Relaxed structures from a DFT study of a vacancy of B in BN (F-43m)

They can include metastable forms and reference structures, such as a clean host or a free molecule. Learned potentials proposed many of the starting structures, and made any amorphous part.

A periodic cell (B127N128, net moment 3 μB), relaxed in r2SCAN:
255
Lattice="-7.2192 7.2192 7.2192 7.2192 -7.2192 7.2192 7.2192 7.2192 -7.2192" pbc="T T T"
B 7.213 5.42 -5.42
B 5.419 7.214 -5.42
N 4.512 4.513 -4.512
N 8.124 4.503 -4.503
N 6.316 6.317 -4.513
N 4.502 8.125 -4.503
B 3.61 3.611 -3.61
B 7.217 3.607 -3.607
B 5.414 5.415 -3.61
B 3.606 7.218 -3.607
N 4.513 2.709 -2.708
N 8.121 2.706 -2.705
N 2.708 4.514 -2.708
N 6.316 4.512 -2.707
N 4.511 6.317 -2.707
N 2.704 8.122 -2.705
B 3.611 1.807 -1.806
B 7.218 1.804 -1.803
B 10.829 1.804 -1.803
B 1.806 3.612 -1.806
B 5.414 3.611 -1.805
B 9.023 3.609 -1.803
B 3.609 5.415 -1.805
B 7.218 5.415 -1.805
B 1.803 7.219 -1.803
B 5.414 7.219 -1.805
B 3.607 9.024 -1.803
B 1.803 10.83 -1.803
N 0.981 0.982 -0.981
N 4.51 0.903 -0.902
N 8.121 0.902 -0.901
N 11.731 0.902 -0.901
N 2.715 2.716 -0.905
N 6.316 2.707 -0.902
N 9.925 2.707 -0.902
N 0.901 4.511 -0.902
N 4.513 4.514 -0.902
N 8.12 4.512 -0.902
N 2.706 6.317 -0.902
N 6.316 6.317 -0.902
N 0.901 8.122 -0.901
N 4.511 8.121 -0.902
N 2.706 9.926 -0.902
N 0.901 11.733 -0.901
B 3.605 0 0
B 7.218 0 0
B 10.831 0 0.001
B 1.798 1.799 0.005
B 5.413 1.804 0
B 9.023 1.805 0.001
B -0.001 3.607 0
B 3.611 3.612 0.001
B 7.218 3.61 0
B 1.803 5.414 0
B 5.414 5.415 0.001
B -0.001 7.219 0.001
B 3.608 7.219 0
B 1.803 9.024 0.001
B -0.001 10.832 0.001
N 4.51 -0.903 0.903
N 8.12 -0.902 0.903
N 11.731 -0.902 0.902
N 2.705 0.902 0.902
N 6.315 0.902 0.902
N 9.926 0.903 0.903
N 0.901 2.706 0.902
N 4.511 2.707 0.902
N 8.12 2.707 0.903
N -0.904 4.511 0.903
N 2.706 4.512 0.902
N 6.316 4.512 0.903
N 0.901 6.316 0.902
N 4.511 6.317 0.903
N -0.903 8.122 0.903
N 2.706 8.122 0.903
N 0.902 9.927 0.903
N -0.903 11.732 0.902
N 0.981 -0.982 0.982
N -0.983 0.982 0.982
B 3.611 -1.807 1.807
B 7.218 -1.804 1.804
B 10.829 -1.804 1.804
B 1.798 0.005 1.8
B 5.413 0 1.805
B 9.023 0 1.805
B 0.004 1.799 1.799
B 3.607 1.804 1.804
B 7.218 1.804 1.804
B 10.825 1.807 1.807
B -1.808 3.612 1.807
B 1.803 3.608 1.804
B 5.413 3.609 1.804
B 9.022 3.611 1.805
B -0.001 5.414 1.805
B 3.607 5.414 1.804
B 7.218 5.415 1.806
B -1.805 7.219 1.804
B 1.803 7.219 1.804
B 5.414 7.219 1.806
B -0.001 9.024 1.805
B 3.61 9.023 1.805
B -1.805 10.83 1.804
B 1.806 10.826 1.807
N 4.513 -2.709 2.709
N 8.121 -2.705 2.706
N 2.715 -0.906 2.716
N 6.316 -0.902 2.708
N 9.925 -0.902 2.708
N 0.901 0.902 2.706
N 4.511 0.902 2.707
N 8.12 0.902 2.708
N -0.907 2.716 2.716
N 2.705 2.706 2.707
N 6.315 2.705 2.706
N 9.923 2.709 2.709
N -2.71 4.514 2.709
N 0.901 4.512 2.707
N 4.509 4.51 2.705
N 8.12 4.512 2.708
N -0.904 6.317 2.708
N 2.704 6.316 2.706
N 6.315 6.317 2.708
N -2.707 8.122 2.706
N 0.901 8.122 2.708
N 4.511 8.121 2.708
N -0.903 9.926 2.708
N 2.708 9.924 2.709
B 3.61 -3.611 3.611
B 7.217 -3.607 3.608
B 1.806 -1.807 3.613
B 5.414 -1.805 3.611
B 9.023 -1.804 3.609
B -0.001 0 3.607
B 3.611 0.001 3.612
B 7.218 0 3.61
B -1.808 1.807 3.612
B 1.803 1.804 3.609
B 5.413 1.804 3.609
B 9.022 1.805 3.611
B -3.612 3.611 3.611
B 0 3.612 3.612
B 3.607 3.608 3.609
B 7.219 3.607 3.608
B -1.806 5.415 3.611
B 1.803 5.414 3.609
B 5.411 5.413 3.607
B -3.608 7.218 3.608
B -0.001 7.219 3.61
B 3.606 7.22 3.608
B -1.805 9.024 3.609
B 1.804 9.023 3.611
N 4.512 -4.513 4.513
N 8.124 -4.503 4.504
N 2.708 -2.709 4.515
N 6.316 -2.707 4.513
N 0.902 -0.903 4.512
N 4.513 -0.903 4.514
N 8.12 -0.903 4.513
N -0.904 0.903 4.512
N 2.706 0.902 4.512
N 6.316 0.902 4.512
N -2.71 2.709 4.515
N 0.901 2.707 4.512
N 4.509 2.705 4.511
N 8.12 2.707 4.513
N -4.514 4.513 4.513
N -0.904 4.514 4.514
N 2.704 4.51 4.511
N 6.312 4.504 4.504
N -2.708 6.317 4.513
N 0.901 6.317 4.512
N 4.502 6.313 4.504
N -4.505 8.125 4.504
N -0.904 8.121 4.513
N 2.706 8.121 4.513
B 7.213 -5.42 5.421
B 5.414 -3.611 5.416
B 3.609 -1.805 5.416
B 7.218 -1.805 5.415
B 1.803 0 5.414
B 5.414 0 5.416
B -0.002 1.805 5.414
B 3.607 1.804 5.415
B 7.218 1.805 5.415
B -1.806 3.611 5.416
B 1.803 3.608 5.415
B 5.411 3.607 5.413
B -3.612 5.415 5.416
B -0.001 5.415 5.416
B 3.606 5.412 5.413
B 7.223 5.42 5.421
B -5.421 7.214 5.421
B -1.807 7.22 5.415
B 1.804 7.219 5.415
B 5.419 7.224 5.421
N 6.237 6.238 6.238
N 6.316 -4.513 6.318
N 4.511 -2.707 6.318
N 2.706 -0.902 6.317
N 6.316 -0.903 6.318
N 0.901 0.902 6.317
N 4.511 0.902 6.317
N -0.904 2.707 6.317
N 2.704 2.705 6.317
N 6.315 2.708 6.317
N -2.708 4.512 6.318
N 0.901 4.512 6.317
N 4.502 4.503 6.314
N -4.514 6.318 6.318
N -0.904 6.317 6.318
N 2.707 6.317 6.317
B 5.419 -5.42 7.215
B 3.606 -3.607 7.219
B 1.803 -1.804 7.219
B 5.413 -1.805 7.22
B -0.001 0 7.22
B 3.608 0 7.22
B -1.805 1.804 7.22
B 1.803 1.804 7.22
B 5.414 1.805 7.219
B -3.608 3.607 7.219
B -0.001 3.61 7.22
B 3.606 3.607 7.221
B -5.421 5.42 7.215
B -1.807 5.415 7.22
B 1.804 5.415 7.219
B 5.419 5.42 7.224
N 4.502 -4.503 8.125
N 2.704 -2.705 8.122
N 0.901 -0.902 8.122
N 4.511 -0.902 8.122
N -0.903 0.902 8.122
N 2.706 0.902 8.122
N -2.707 2.706 8.122
N 0.901 2.707 8.122
N 4.511 2.707 8.122
N -4.505 4.504 8.126
N -0.904 4.512 8.122
N 2.706 4.512 8.122
B 3.607 -1.804 9.025
B 1.803 0 9.025
B -0.001 1.805 9.025
B 3.61 1.805 9.024
B -1.805 3.609 9.025
B 1.804 3.611 9.024
N 2.706 -0.902 9.927
N 0.902 0.903 9.927
N -0.903 2.707 9.927
N 2.708 2.709 9.925
B 1.803 -1.804 10.831
B -0.001 0 10.832
B -1.805 1.804 10.831
B 1.806 1.807 10.827
N 0.901 -0.902 11.733
N -0.903 0.902 11.733

A periodic cell (B127N128, charge -1, net moment 2 μB), relaxed in r2SCAN:
255
Lattice="-7.2192 7.2192 7.2192 7.2192 -7.2192 7.2192 7.2192 7.2192 -7.2192" pbc="T T T"
B 7.245 5.445 -5.44
B 5.423 7.211 -5.424
N 4.515 4.517 -4.516
N 8.128 4.499 -4.495
N 6.318 6.321 -4.512
N 4.5 8.127 -4.501
B 3.614 3.614 -3.615
B 7.226 3.611 -3.61
B 10.832 3.605 -3.605
B 5.421 5.42 -3.617
B 3.606 7.22 -3.607
B 5.409 9.026 -3.605
B 3.603 10.833 -3.603
N 4.516 2.711 -2.711
N 8.122 2.703 -2.702
N 11.733 2.703 -2.704
N 2.709 4.515 -2.71
N 6.318 4.514 -2.707
N 4.511 6.318 -2.707
N 2.702 8.124 -2.703
N 6.313 8.123 -2.705
N 4.507 9.93 -2.702
B 7.22 1.804 -1.804
B 1.807 3.609 -1.808
B 5.417 3.613 -1.808
B 9.026 3.607 -1.802
B 3.611 5.416 -1.806
B 7.22 5.415 -1.807
B 1.802 7.221 -1.802
B 5.413 7.221 -1.805
B 3.603 9.028 -1.8
B 1.793 10.843 -1.793
N 0.985 0.986 -0.985
N 4.513 0.904 -0.904
N 8.12 0.901 -0.901
N 2.717 2.715 -0.907
N 6.317 2.708 -0.903
N 9.925 2.706 -0.899
N 0.902 4.509 -0.903
N 4.513 4.514 -0.903
N 8.121 4.512 -0.901
N 2.705 6.317 -0.902
N 6.316 6.318 -0.902
N 0.9 8.122 -0.901
N 4.509 8.123 -0.901
N 2.704 9.929 -0.899
N 0.894 11.742 -0.895
B 3.602 0 0.001
B 7.218 0 0
B 10.835 0 0
B 1.799 1.79 0.007
B 5.412 1.804 -0.002
B 9.024 1.804 0.003
B 12.637 1.79 -0.006
B -0.001 3.6 0
B 3.611 3.61 -0.001
B 7.218 3.61 0
B 10.825 3.61 0.002
B 1.803 5.412 -0.001
B 5.414 5.415 0
B -0.001 7.22 0
B 3.607 7.22 0.001
B 1.802 9.029 0.003
B -0.001 10.846 0
N 4.512 -0.903 0.904
N 8.12 -0.902 0.903
N 11.73 -0.898 0.9
N 2.71 0.9 0.903
N 6.316 0.901 0.902
N 9.923 0.904 0.905
N 0.901 2.702 0.902
N 4.511 2.706 0.9
N 8.119 2.708 0.904
N 11.72 2.715 0.908
N -0.904 4.509 0.904
N 2.704 4.51 0.9
N 6.315 4.512 0.902
N 0.899 6.315 0.901
N 4.51 6.316 0.902
N -0.902 8.122 0.902
N 2.706 8.121 0.903
N 0.903 9.928 0.904
N -0.897 11.742 0.896
N 0.982 -0.952 0.983
N -0.987 0.986 0.986
B 3.609 -1.81 1.812
B 7.218 -1.804 1.805
B 1.793 -0.028 1.794
B 5.411 -0.002 1.805
B 9.024 0.002 1.806
B 0.006 1.79 1.801
B 3.604 1.797 1.802
B 7.216 1.804 1.805
B 10.824 1.807 1.809
B -1.809 3.609 1.809
B 1.801 3.603 1.803
B 5.411 3.607 1.803
B 9.019 3.613 1.809
B -0.002 5.412 1.804
B 3.605 5.411 1.803
B 7.216 5.415 1.808
B -1.804 7.221 1.803
B 1.802 7.218 1.803
B 5.414 7.217 1.808
B 0.002 9.029 1.803
B 3.611 9.022 1.808
B -1.795 10.843 1.794
B 1.808 10.832 1.81
N 4.518 -2.712 2.713
N 8.122 -2.705 2.705
N 2.73 -0.907 2.731
N 6.317 -0.903 2.709
N 9.925 -0.901 2.708
N 0.901 0.9 2.711
N 4.512 0.9 2.708
N 8.119 0.903 2.709
N -0.908 2.715 2.718
N 2.703 2.703 2.705
N 6.314 2.703 2.703
N 9.921 2.711 2.712
N -2.711 4.515 2.711
N 0.899 4.51 2.706
N 4.505 4.507 2.7
N 8.118 4.514 2.708
N -0.904 6.317 2.707
N 2.699 6.315 2.7
N 6.314 6.316 2.707
N -2.705 8.124 2.704
N 0.901 8.121 2.707
N 4.511 8.119 2.706
N -0.9 9.929 2.705
N 2.711 9.921 2.712
B 1.81 -1.809 3.61
B 5.416 -1.808 3.613
B 9.025 -1.803 3.608
B -0.001 0 3.603
B 3.613 -0.007 3.614
B 7.217 0.001 3.611
B 1.8 1.797 3.606
B 5.41 1.803 3.608
B 9.018 1.809 3.615
B -0.002 3.61 3.613
B 3.604 3.605 3.606
B 7.211 3.611 3.611
B -1.808 5.416 3.612
B 1.801 5.411 3.607
B 5.407 5.41 3.61
B 9.015 5.42 3.618
B -3.608 7.22 3.608
B 0 7.22 3.609
B 3.604 7.212 3.606
B 7.218 7.219 3.617
B -1.801 9.028 3.605
B 1.807 9.022 3.612
B 5.417 9.016 3.614
N 2.712 -2.712 4.52
N 6.318 -2.709 4.514
N 0.902 -0.903 4.513
N 4.518 -0.905 4.52
N 8.121 -0.903 4.513
N 2.706 0.9 4.514
N 6.316 0.902 4.513
N 0.899 2.706 4.513
N 4.506 2.702 4.508
N 8.117 2.71 4.515
N -4.517 4.517 4.517
N -0.905 4.514 4.515
N 2.699 4.507 4.507
N 6.308 4.499 4.496
N -2.708 6.318 4.513
N 0.9 6.316 4.512
N 4.487 6.312 4.489
N -4.503 8.127 4.502
N -0.902 8.123 4.511
N 2.705 8.119 4.512
N 6.316 8.119 4.509
B 5.416 -3.616 5.417
B 3.612 -1.808 5.417
B 7.219 -1.807 5.416
B 1.803 -0.002 5.412
B 5.415 -0.001 5.417
B -0.003 1.804 5.414
B 3.606 1.803 5.412
B 7.215 1.81 5.417
B -1.809 3.613 5.418
B 1.802 3.607 5.412
B 5.409 3.613 5.41
B -3.618 5.419 5.423
B -0.001 5.415 5.416
B 3.608 5.41 5.408
B 7.191 5.445 5.441
B -5.425 7.211 5.425
B -1.807 7.221 5.414
B 1.806 7.217 5.415
B 5.424 7.191 5.426
B -3.607 9.026 5.411
B 3.613 9.016 5.419
N 6.235 6.267 6.237
N 6.316 -4.517 6.318
N 4.513 -2.709 6.32
N 2.707 -0.903 6.318
N 6.318 -0.904 6.319
N 0.9 0.901 6.317
N 4.511 0.902 6.317
N -0.904 2.708 6.318
N 2.702 2.703 6.316
N 6.314 2.709 6.316
N -2.709 4.513 6.32
N 0.901 4.512 6.317
N 4.495 4.499 6.31
N -4.513 6.321 6.32
N -0.903 6.318 6.317
N 2.705 6.316 6.316
N 4.507 8.119 6.317
B 1.803 -1.804 7.22
B 5.414 -1.807 7.221
B -0.001 0 7.22
B 3.609 0.001 7.219
B -1.806 1.804 7.222
B 1.803 1.804 7.217
B 5.415 1.81 7.217
B -3.612 3.611 7.227
B -0.001 3.61 7.22
B 3.61 3.611 7.212
B -5.442 5.445 7.247
B -1.809 5.415 7.221
B 1.806 5.415 7.218
B 5.439 5.445 7.193
N 2.704 -2.705 8.124
N 0.901 -0.902 8.122
N 4.512 -0.903 8.122
N -0.902 0.901 8.122
N 2.708 0.903 8.121
N -2.704 2.703 8.124
N 0.902 2.708 8.121
N 4.513 2.71 8.119
N -4.497 4.499 8.129
N -0.903 4.512 8.123
N 2.706 4.513 8.12
B 3.606 -1.803 9.026
B 1.804 0.002 9.025
B 0.001 1.804 9.025
B 3.614 1.809 9.02
B -1.804 3.607 9.027
B 1.807 3.613 9.021
B 3.616 5.419 9.017
N 2.706 -0.901 9.927
N 0.904 0.904 9.925
N -0.901 2.706 9.927
N 2.71 2.711 9.922
B 1.808 1.807 10.826
B 0 3.61 10.827
N 0.898 -0.898 11.732
N 0.906 2.715 11.721
B -0.008 1.79 12.639

A periodic cell (B127N128, charge -2, net moment 1 μB), relaxed in r2SCAN:
255
Lattice="-7.2192 7.2192 7.2192 7.2192 -7.2192 7.2192 7.2192 7.2192 -7.2192" pbc="T T T"
B 7.253 5.454 -5.453
B 5.452 7.254 -5.453
N 4.519 4.52 -4.519
N 8.131 4.493 -4.493
N 6.325 6.326 -4.518
N 4.492 8.132 -4.493
B 3.618 3.619 -3.619
B 7.23 3.612 -3.612
B 10.835 3.601 -3.601
B 5.428 5.429 -3.628
B 3.611 7.231 -3.612
B 3.6 10.836 -3.601
N 4.517 2.713 -2.713
N 8.124 2.701 -2.7
N 2.712 4.518 -2.713
N 6.32 4.515 -2.709
N 4.514 6.321 -2.709
N 2.699 8.125 -2.7
B 3.61 1.809 -1.809
B 7.222 1.804 -1.803
B 10.842 1.791 -1.791
B 1.808 3.612 -1.809
B 5.419 3.615 -1.811
B 9.029 3.604 -1.8
B 3.614 5.42 -1.811
B 7.222 5.416 -1.81
B 1.803 7.224 -1.803
B 5.415 7.223 -1.81
B 3.603 9.031 -1.8
B 1.79 10.843 -1.791
N 0.985 0.986 -0.986
N 4.513 0.905 -0.905
N 8.121 0.901 -0.9
N 11.731 0.897 -0.897
N 2.717 2.718 -0.909
N 6.317 2.708 -0.903
N 9.926 2.705 -0.897
N 0.904 4.514 -0.905
N 4.514 4.516 -0.905
N 8.122 4.512 -0.901
N 2.707 6.318 -0.903
N 6.317 6.318 -0.903
N 0.899 8.122 -0.9
N 4.51 8.123 -0.901
N 2.704 9.927 -0.897
N 0.896 11.733 -0.897
B 3.596 0 0.001
B 7.219 0 0
B 10.845 0.001 0
B 1.789 1.79 0.01
B 5.411 1.805 -0.003
B 9.028 1.803 0.004
B 12.657 1.778 0.036
B -0.002 3.597 0.001
B 3.609 3.61 -0.003
B 7.219 3.61 0
B 10.826 3.61 0.012
B 1.803 5.412 -0.003
B 5.415 5.416 -0.002
B -0.001 7.22 0
B 3.609 7.22 0
B 1.802 9.029 0.004
B -0.001 10.847 0
B 3.609 10.827 0.012
B 1.777 12.658 0.036
N 4.511 -0.904 0.904
N 8.121 -0.901 0.902
N 11.737 -0.893 0.894
N 2.707 0.9 0.9
N 6.315 0.901 0.9
N 9.924 0.905 0.906
N 0.898 2.708 0.9
N 4.51 2.705 0.898
N 8.119 2.708 0.904
N -0.905 4.512 0.904
N 2.704 4.511 0.898
N 6.315 4.512 0.901
N 0.9 6.316 0.9
N 4.511 6.316 0.901
N -0.903 8.122 0.902
N 2.707 8.12 0.904
N 0.904 9.925 0.906
N -0.895 11.738 0.894
N 0.992 -0.97 0.97
N -0.971 0.993 0.97
B 3.607 -1.813 1.813
B 7.22 -1.803 1.804
B 10.846 -1.79 1.79
B 1.777 -0.035 1.78
B 5.409 -0.003 1.804
B 9.028 0.004 1.804
B -0.037 1.778 1.78
B 3.598 1.794 1.798
B 7.216 1.803 1.803
B 10.829 1.812 1.812
B -1.814 3.608 1.813
B 1.793 3.599 1.798
B 5.408 3.605 1.802
B 9.018 3.615 1.811
B -0.004 5.41 1.804
B 3.604 5.41 1.802
B 7.215 5.416 1.81
B -1.804 7.221 1.804
B 1.802 7.217 1.803
B 5.415 7.216 1.81
B 0.003 9.03 1.804
B 3.613 9.02 1.811
B -1.791 10.847 1.79
B 1.811 10.831 1.812
N 4.521 -2.715 2.715
N 8.124 -2.704 2.704
N 2.731 -0.911 2.732
N 6.317 -0.903 2.708
N 9.928 -0.898 2.705
N 0.896 0.897 2.706
N 4.51 0.898 2.706
N 8.119 0.904 2.708
N -0.912 2.732 2.732
N 2.7 2.701 2.701
N 6.312 2.699 2.699
N 9.915 2.715 2.715
N -2.716 4.522 2.715
N 0.896 4.512 2.706
N 4.503 4.504 2.698
N 8.116 4.514 2.708
N -0.905 6.318 2.708
N 2.698 6.314 2.699
N 6.314 6.315 2.707
N -2.705 8.125 2.704
N 0.902 8.12 2.708
N 4.513 8.117 2.708
N -0.899 9.929 2.705
N 2.714 9.917 2.715
B 7.222 -3.609 3.609
B 1.811 -1.812 3.608
B 5.417 -1.81 3.614
B 9.029 -1.799 3.604
B -0.001 0.001 3.592
B 3.609 -0.011 3.612
B 7.218 0.001 3.609
B -1.813 1.812 3.608
B 1.79 1.791 3.596
B 5.408 1.801 3.605
B 9.018 1.811 3.616
B -0.013 3.61 3.612
B 3.6 3.601 3.602
B 7.207 3.608 3.609
B -1.811 5.418 3.614
B 1.799 5.409 3.605
B 5.405 5.406 3.612
B 9.012 5.421 3.621
B -3.61 7.223 3.609
B 0 7.219 3.609
B 3.607 7.208 3.609
B 7.218 7.219 3.622
B -1.8 9.03 3.604
B 1.81 9.02 3.616
B 5.42 9.013 3.621
N 4.517 -4.518 4.519
N 8.127 -4.501 4.502
N 2.714 -2.715 4.522
N 6.32 -2.708 4.514
N 0.904 -0.905 4.514
N 4.519 -0.906 4.52
N 8.122 -0.901 4.511
N -0.907 0.905 4.514
N 2.704 0.897 4.511
N 6.315 0.901 4.512
N -2.716 2.715 4.522
N 0.896 2.705 4.511
N 4.503 2.697 4.504
N 8.115 2.708 4.515
N -4.52 4.518 4.519
N -0.907 4.52 4.52
N 2.696 4.504 4.504
N 6.307 4.488 4.487
N -2.709 6.321 4.514
N 0.9 6.316 4.511
N 4.487 6.308 4.487
N -4.503 8.128 4.502
N -0.902 8.123 4.511
N 2.707 8.116 4.515
N 6.318 8.119 4.512
B 7.209 -5.43 5.43
B 5.42 -3.62 5.425
B 3.613 -1.81 5.419
B 7.221 -1.807 5.415
B 1.802 -0.004 5.409
B 5.415 -0.002 5.416
B -0.005 1.803 5.409
B 3.603 1.8 5.408
B 7.214 1.81 5.416
B -1.812 3.615 5.419
B 1.799 3.604 5.408
B 5.406 3.611 5.407
B -3.621 5.421 5.425
B -0.003 5.416 5.416
B 3.61 5.407 5.407
B 7.182 5.439 5.442
B -5.431 7.21 5.43
B -1.808 7.222 5.415
B 1.809 7.215 5.416
B 5.438 7.183 5.442
N 6.248 6.249 6.227
N 6.318 -4.511 6.32
N 4.513 -2.708 6.322
N 2.707 -0.903 6.319
N 6.318 -0.903 6.319
N 0.899 0.901 6.317
N 4.51 0.901 6.316
N -0.905 2.708 6.319
N 2.699 2.701 6.314
N 6.313 2.706 6.314
N -2.709 4.514 6.322
N 0.9 4.512 6.316
N 4.492 4.493 6.307
N -4.512 6.319 6.32
N -0.904 6.319 6.319
N 2.704 6.314 6.314
B 1.802 -1.803 7.222
B 5.415 -1.809 7.222
B -0.001 0 7.219
B 3.609 0 7.218
B -1.804 1.803 7.222
B 1.803 1.804 7.215
B 5.415 1.81 7.216
B -0.001 3.61 7.218
B 3.611 3.612 7.208
B -1.81 5.416 7.222
B 1.809 5.416 7.216
B 5.452 5.454 7.185
N 4.487 -4.487 8.13
N 2.698 -2.699 8.125
N 0.9 -0.9 8.122
N 4.511 -0.901 8.123
N -0.901 0.901 8.122
N 2.707 0.904 8.12
N -2.7 2.699 8.125
N 0.903 2.708 8.12
N 4.514 2.71 8.117
N -4.488 4.488 8.13
N -0.902 4.512 8.123
N 2.708 4.515 8.117
B 3.604 -1.801 9.029
B 1.803 0.003 9.026
B 0.002 1.805 9.027
B 3.614 1.811 9.019
B -1.802 3.605 9.029
B 1.81 3.615 9.019
N 2.704 -0.898 9.928
N 0.904 0.905 9.925
N -0.899 2.705 9.928
N 2.712 2.713 9.921
B 1.808 1.809 10.827
N 0.898 -0.9 11.731
